Relaxed structures: amorphous Zn41Ga32In27 oxide

A learned potential made each cell by melting and quenching, and DFT then relaxed it at 0 K.

A cell of the glass, with its volume free (Ga14In12O57Zn18), relaxed in r2SCAN+rVV10:
101
Lattice="10.8579 0 0 0 10.8579 0 0 0 10.8579" pbc="T T T"
O 7.922 0.356 0.337
O 3.187 2.22 0.252
O 6.288 6.37 0.331
In 0.017 4.519 0.486
O 10.061 2.646 0.719
O 6.82 3.351 0.738
Ga 4.487 6.196 0.71
Ga 7.507 5.053 0.762
O 0.266 6.417 1.043
O 4.118 4.471 1.107
O 2.229 9.388 1.182
O 4.879 10.768 1.234
Zn 1.747 7.457 1.427
O 10.248 10.786 1.566
In 9.51 7.539 1.834
Ga 3.048 3.171 1.912
Ga 0.082 1.84 2.1
O 3.687 7.266 2.087
Zn 3.96 9.265 2.127
O 1.747 0.951 2.246
O 8.372 5.778 2.24
O 1.234 3.578 2.277
Zn 8.29 10.836 2.311
Ga 0.874 10.031 2.408
Ga 5.263 0.747 2.846
O 0.403 8.257 2.785
O 8.209 8.905 2.773
O 4.145 2.253 3.244
O 6.914 0.708 3.566
O 9.799 1.676 3.562
O 5.59 5.738 3.639
Ga 7.396 5.462 3.748
Ga 3.926 6.459 3.803
O 4.191 10.312 3.81
O 7.148 3.638 3.951
O 3.217 4.764 4.021
In 1.174 4.405 4.332
O 0.981 10.303 4.295
In 2.61 0.827 4.438
Ga 8.833 3.018 4.406
O 9.96 4.464 4.5
In 5.052 3.79 4.668
Zn 0.565 8.381 4.733
In 8.022 8.78 4.787
O 3.295 7.74 4.949
Zn 10.272 0.394 5.01
O 0.948 6.383 5.108
O 1.719 2.549 5.205
O 7.953 6.214 5.307
O 6.197 8.167 5.511
Zn 6.925 0.989 5.622
O 9.753 8.114 5.619
O 8.533 10.59 5.661
Zn 9.888 6.056 5.767
In 4.49 9.316 5.802
O 8.506 2.249 6.044
O 5.404 2.356 6.208
Ga 2.181 7.138 6.371
O 3.139 10.855 6.354
O 5.295 5.261 6.517
Ga 6.562 6.593 6.464
O 0.254 0.652 6.828
O 5.935 10.549 6.929
Ga 1.168 2.266 6.965
O 1.224 8.56 7.07
O 10.845 3.637 7.336
O 2.367 5.605 7.333
Zn 9.25 0.353 7.436
Ga 9.075 3.165 7.532
O 4.114 7.962 7.54
Zn 10.176 8.297 7.546
Zn 5.964 3.596 7.671
In 4.432 1.036 7.766
O 10.066 6.349 7.778
Zn 1.63 10.321 7.835
O 7.714 4.293 7.939
Zn 7.041 9.281 7.917
O 2.577 2.065 8.126
O 7.105 7.213 8.151
Zn 0.696 5.262 8.275
In 4.145 5.936 8.267
O 8.952 9.562 8.41
O 9.025 1.761 8.752
Zn 8.484 5.886 8.771
O 4.62 4.128 9.07
Ga 4.223 8.723 9.231
O 3.409 10.361 9.156
O 5.723 1.648 9.373
Zn 2.745 3.373 9.496
O 5.965 9.223 9.687
O 0.72 10.634 9.68
O 1.436 4.629 9.902
O 3.777 7.11 10.098
Zn 7.166 7.862 10.313
O 8.902 4.881 10.412
In 9.673 10.169 10.376
Zn 6.059 0.129 10.547
In 8.262 2.348 10.529
Zn 5.115 3.073 10.678
In 2.388 0.308 10.844
O 8.94 8.238 10.83

A cell of the glass, with its volume free (Ga14In12O57Zn18), relaxed in r2SCAN+rVV10:
101
Lattice="10.756 0 0 0 10.756 0 0 0 10.756" pbc="T T T"
O 4.87 1.984 0.115
Ga 6.024 8.32 0.101
Zn 9.847 4.154 0.156
O 4.835 5.13 0.25
O 2.027 2.493 0.368
Zn 6.465 0.934 0.501
Zn 3.199 0.914 0.643
In 7.038 4.992 0.867
In 10.503 7.038 0.927
O 6.391 9.823 1.144
In 10.347 1.402 1.194
Zn 8.379 9.875 1.221
O 6.496 6.947 1.271
O 9.086 5.615 1.403
Zn 3.036 8.712 1.42
O 8.202 1.085 1.643
Ga 4.242 5.754 1.91
O 10.464 3.284 2.029
O 2.41 5.285 2.047
O 9.237 8.412 2.042
Zn 1.621 3.54 2.106
O 1.295 8.078 2.054
O 3.464 10.47 2.111
O 7.503 3.8 2.525
O 3.973 7.366 2.812
Zn 7.712 7.399 2.806
O 0.353 0.322 2.985
Ga 7.34 2.058 2.981
Zn 5.298 10.111 2.996
O 5.056 4.71 3.134
O 2.729 2.451 3.19
Zn 9.367 4.576 3.175
O 5.724 1.302 3.411
Zn 2.427 0.588 3.574
In 2.038 6.622 3.594
In 10.681 8.865 3.586
O 6.417 8.528 3.789
In 4.454 2.954 4.101
O 8.286 6.055 4.091
Zn 6.679 5.077 4.163
O 0.101 6.859 4.164
Ga 9.873 0.817 4.333
O 8.414 1.913 4.489
Ga 4.805 7.658 4.587
O 4.134 9.434 4.562
O 9.138 9.905 4.597
O 10.214 4.297 5.037
O 6.166 3.525 5.305
Zn 7.444 9.14 5.289
O 3.034 6.988 5.434
O 2.957 0.923 5.494
O 5.752 6.311 5.566
O 0.791 9.104 5.723
O 0.085 1.334 5.775
In 9.648 6.196 5.803
O 3.622 4.058 6.038
Ga 4.346 10.332 6.121
In 7.196 1.883 6.223
Ga 10.376 3.04 6.305
O 8.627 7.961 6.448
Zn 1.413 0.078 6.536
Ga 2.028 7.99 6.645
O 5.415 0.952 6.731
Zn 2.815 2.391 6.717
Ga 5.293 4.683 6.659
O 5.953 9.046 6.713
Zn 9.752 9.51 6.686
Zn 2.183 5.022 6.937
O 0.778 6.416 7.139
O 8.106 10.733 7.163
O 2.973 9.71 7.259
O 8.856 2.707 7.428
O 1.093 3.339 7.371
O 8.26 5.494 7.35
In 6.891 7.137 7.397
O 6.172 3.287 7.873
O 0.07 10.521 8.126
O 5.458 5.834 8.161
Ga 7.808 4.062 8.346
Ga 6.654 9.961 8.269
O 2.572 7.658 8.507
O 3.194 2.251 8.626
In 9.159 1.003 8.818
In 5.178 1.607 8.754
O 2.684 5.103 8.955
Ga 1.131 6.426 9.049
Ga 3.401 9.281 9.118
O 4.953 10.271 9.14
Zn 1.241 2.64 9.205
O 7.017 8.366 9.26
O 7.165 0.79 9.422
Zn 4.112 6.433 9.352
O 0.133 7.92 9.799
Ga 0.483 9.696 9.761
O 10.277 2.338 9.995
O 7.99 3.966 10.134
In 3.559 3.672 10.282
O 2.207 10.15 10.287
O 0.455 5.42 10.426
O 4.172 8.059 10.581
O 9.852 10.495 10.723

A cell of the glass, with its volume free (Ga14In12O57Zn18), relaxed in r2SCAN+rVV10:
101
Lattice="10.833 0 0 0 10.833 0 0 0 10.833" pbc="T T T"
O 2.933 3.497 0.009
O 10.814 5.592 0.006
In 0.933 9.816 0.032
O 5.461 4.58 0.227
In 4.223 6.388 0.182
Zn 8.387 10.362 0.273
O 5.6 1.752 0.455
O 7.622 8.529 0.665
O 0.601 2.638 0.782
Ga 4.471 3.132 1.011
In 9.758 7.599 1.059
O 9.986 9.782 1.164
In 1.337 4.622 1.36
O 0.952 7.888 1.443
In 7.12 5.345 1.475
O 2.012 10.65 1.555
In 9.472 2.711 1.68
O 8.33 0.868 1.784
O 2.906 5.859 1.762
O 5.519 10.161 1.754
Ga 6.483 0.964 1.886
Ga 1.548 1.55 1.915
O 5.567 6.733 1.864
O 3.346 1.966 2.185
O 7.649 3.52 2.211
Zn 6.4 8.465 2.173
O 8.646 6.55 2.436
O 10.553 4.252 2.737
In 3.778 10.647 2.721
O 4.962 3.739 2.855
Zn 9.834 10.689 2.895
Zn 4.405 5.598 2.976
O 0.07 1.497 3.098
Ga 1.468 8.114 3.173
O 3.129 8.829 3.597
O 6.099 1.196 3.687
O 2.178 3.683 3.946
Ga 3.757 2.637 4.042
In 6.741 3.264 4.118
In 9.71 5.667 4.064
O 0.902 6.594 4.11
O 6.387 8.49 4.124
O 0.391 9.471 4.11
O 3.241 0.857 4.508
Zn 0.393 2.92 4.519
O 3.832 6.152 4.664
Zn 6.568 10.415 4.716
O 8.681 10.475 4.719
O 7.714 5.108 4.828
Ga 2.137 5.372 4.754
Zn 1.604 0.042 5.068
Zn 7.181 6.951 5.135
In 4.455 8.149 5.076
O 8.379 2.623 5.226
Ga 9.844 9.08 5.294
O 5.02 3.174 5.433
O 9.136 7.386 5.483
O 10.528 4.404 5.653
Ga 9.223 1.153 5.777
O 0.247 1.264 5.86
O 5.262 9.926 6.152
Zn 8.45 4.157 6.501
O 2.318 4.911 6.514
O 5.844 6.779 6.489
Zn 4.07 5.808 6.796
O 2.226 10.346 6.922
O 3.536 7.768 6.951
O 10.166 9.413 7.091
Ga 5.292 2.979 7.228
Ga 0.589 4.95 7.227
Ga 4.011 10.754 7.311
Zn 0.457 0.22 7.643
O 8.856 1.026 7.553
O 0.677 6.795 7.688
In 9.533 7.399 7.683
Zn 1.922 8.436 7.653
O 6.992 3.5 7.937
In 5.413 8.251 7.935
O 4.652 1.496 8.042
O 9.429 5.174 7.955
O 4.461 4.37 8.177
O 7.588 8.401 8.166
Zn 8.33 10.165 8.176
O 1.103 3.762 8.627
O 4.573 9.876 8.906
Zn 8.006 2.102 8.968
Ga 2.849 4.229 9.152
Zn 6.19 4.868 9.238
O 0.319 0.491 9.505
O 2.843 6.031 9.547
O 1.727 8.6 9.531
O 5.737 6.979 9.602
O 7.436 0.321 9.674
Zn 0.309 2.359 9.694
Zn 5.438 0.52 9.778
Ga 9.461 4.858 9.794
Zn 1.087 6.826 9.758
O 9.507 7.753 9.787
Ga 7.55 7.558 9.927
O 9.22 3.058 10.2
O 7.857 5.653 10.32

A cell of the glass, with its volume free (Ga14In12O57Zn18), relaxed in r2SCAN+rVV10:
101
Lattice="10.7839 0 0 0 10.7839 0 0 0 10.7839" pbc="T T T"
Zn 3.442 1.99 0.315
Zn 8.652 2.455 0.332
O 9.673 0.558 0.572
Ga 6.258 4.042 0.603
O 10.71 6.285 0.762
Zn 8.741 6.02 0.926
O 1.877 0.893 1.021
O 2.79 5.218 1.03
Zn 7.406 8.723 1.04
O 6.184 2.337 1.261
Zn 2.547 9.848 1.512
Ga 1.071 5.147 1.605
Ga 5.055 6.909 1.625
O 7.019 10.587 1.584
Zn 10.697 8.112 1.65
O 0.22 3.554 1.904
O 5.673 5.156 1.976
O 3.598 2.747 2.101
O 8.606 2.44 2.342
O 6.2 8.094 2.407
In 8.951 0.201 2.534
Zn 0.914 1.785 2.455
O 1.531 8.552 2.562
O 9.161 8.817 2.613
In 3.769 4.664 2.83
O 8.587 5.377 2.75
O 3.825 10.597 2.752
Ga 9.556 3.844 3.09
O 3.951 6.904 3.165
In 5.79 10.061 3.19
In 6.69 2.352 3.265
Ga 3.472 1.494 3.44
O 1.423 5.608 3.432
O 10.605 0.677 3.568
Ga 2.189 7.303 3.669
O 7.495 0.512 4.141
O 1.912 2.116 4.232
O 5.025 1.608 4.445
Zn 7.509 5.694 4.383
Zn 9.008 8.273 4.405
O 6.999 3.79 4.742
O 10.117 3.475 4.839
Zn 4.81 7.739 4.839
O 3.552 4.462 4.858
In 1.474 4.09 5.115
O 5.351 9.556 5.13
O 9.05 6.55 5.234
O 2.742 7.888 5.391
In 0.21 1.326 5.475
O 5.888 6.292 5.578
Ga 7.819 0.126 5.941
Ga 4.943 0.48 6.003
In 5.221 4.078 6.021
O 8.552 9.265 5.955
O 0.523 10.105 5.997
Zn 8.506 3.414 6.203
Ga 2.185 9.452 6.313
O 0.972 5.699 6.368
O 3.25 0.091 6.6
O 9.076 1.457 6.667
Ga 9.965 6.178 6.75
O 1.243 2.697 6.856
O 4.433 2.378 7.004
O 6.45 0.613 7.053
Zn 10.107 9.21 7.203
In 2.571 6.678 7.309
O 6.916 3.789 7.411
Ga 5.633 6.646 7.431
O 4.201 5.365 7.648
O 9.512 4.604 7.667
O 4.469 8.013 7.902
O 1.771 8.525 7.9
In 2.789 1.638 8.054
O 9.918 7.461 8.085
O 7.153 6.654 8.37
In 5.872 2.32 8.541
In 0.574 3.883 8.494
Ga 8.981 1.18 8.558
O 9.089 10.107 8.648
Zn 7.831 4.891 8.786
O 1.35 0.379 8.906
Zn 7.886 8.326 8.924
O 1.6 5.747 9.06
O 10.102 2.435 9.455
Ga 1.883 9.517 9.463
O 7.526 1.612 9.635
O 2.338 3.112 9.578
O 4.527 1.143 9.73
Zn 0.195 7.023 9.682
Ga 4.78 8.475 9.687
In 3.5 5.019 9.838
O 5.274 3.969 9.859
O 6.392 9.294 9.986
Zn 0.558 1.277 10.47
O 3.357 9.327 10.521
Zn 9.642 9.664 10.457
O 4.71 6.837 10.612
O 0.576 8.78 10.56
Zn 6.167 0.46 10.717
O 7.989 4.466 10.713
O 8.686 7.822 10.75

A cell of the glass, with its volume free (Ga14In12O57Zn18), relaxed in r2SCAN+rVV10:
101
Lattice="10.8891 0 0 0 10.8891 0 0 0 10.8891" pbc="T T T"
Zn 3.84 5.009 0.001
O 8.291 4.715 0.212
Zn 2.228 8.024 0.217
Zn 0.637 10.766 0.22
In 5.208 1.65 0.413
O 6.854 0.186 0.616
O 2.394 9.89 0.618
O 9.704 10.106 0.578
Ga 6.643 4.129 0.65
Ga 8.686 0.851 0.753
Zn 0.632 5.796 0.778
O 5.668 8.731 0.795
O 0.445 7.806 1.055
O 0.543 1.555 1.226
O 2.212 4.721 1.216
O 8.521 7.28 1.304
O 3.418 1.718 1.427
O 5.617 5.441 1.452
Zn 6.488 7.188 1.495
O 6.468 2.628 1.707
Ga 8.857 5.539 1.821
Ga 6.369 9.937 2.047
Zn 3.218 10.605 2.131
O 10.466 4.776 2.166
O 8.973 1.558 2.437
In 9.786 8.796 2.435
O 7.882 9.636 2.969
O 4.903 10.417 3.038
O 7.879 4.485 3.133
Ga 2.076 4.971 3.06
In 0.254 1.316 3.199
Ga 7.554 2.527 3.173
In 3.495 2.244 3.436
O 6.144 7.35 3.488
O 0.169 10.07 3.497
In 5.681 5.263 3.654
O 1.725 3.275 3.769
Zn 9.81 4.013 3.843
O 3.637 5.569 3.906
O 1.071 6.241 3.922
O 2.356 0.553 4.005
O 5.183 3.161 3.995
O 9.311 7.409 3.985
Zn 4.718 8.691 4.078
O 2.866 8.485 4.353
Ga 1.564 9.71 4.649
In 7.646 8.454 4.739
O 10.327 2.325 4.801
O 7.507 2.073 4.936
Ga 10.564 6.653 5.062
In 2.549 6.621 5.441
O 9.92 4.981 5.542
Zn 9.023 1.029 5.593
Zn 0.803 3.501 5.661
O 6.385 5.104 5.746
O 5.791 8.683 5.743
O 8.722 10.015 5.656
In 5.847 2.852 5.924
O 0.707 7.763 6.137
Zn 2.718 0.878 6.289
Zn 8.23 5.243 6.321
O 1.492 10.291 6.427
O 4.636 0.9 6.477
O 1.743 4.951 6.534
Zn 5.639 6.812 6.528
O 8.053 7.366 6.804
O 3.781 6.839 7.034
Zn 5.484 10.111 6.975
O 1.715 2.332 7.052
O 4.387 3.537 7.383
O 9.497 1.066 7.535
Ga 1.052 8.885 7.579
In 8.757 9.455 7.59
Ga 2.591 3.911 7.761
O 6.701 2.596 7.874
Zn 0.262 1.686 8.282
Zn 4.777 1.813 8.279
O 8.307 5.018 8.339
O 7.143 10.683 8.264
Ga 8.006 1.479 8.535
Zn 5.877 4.335 8.528
Ga 7.574 6.731 8.532
O 4.98 8.997 8.513
O 5.808 6.258 8.604
Ga 3.905 7.517 8.728
O 10.464 9.081 8.659
O 2.324 8.707 8.893
O 10.849 3.268 9.47
O 7.956 8.268 9.468
O 1.469 0.862 9.594
O 2.78 3.869 9.582
Zn 2.948 10.461 9.597
O 4.639 0.544 9.669
Ga 9.54 4.494 9.657
In 6.281 9.653 9.931
O 10.475 6.055 10.056
O 8.421 1.961 10.224
O 5.37 3.591 10.313
O 3.494 6.823 10.383
In 9.836 8.026 10.417
In 1.568 2.769 10.834
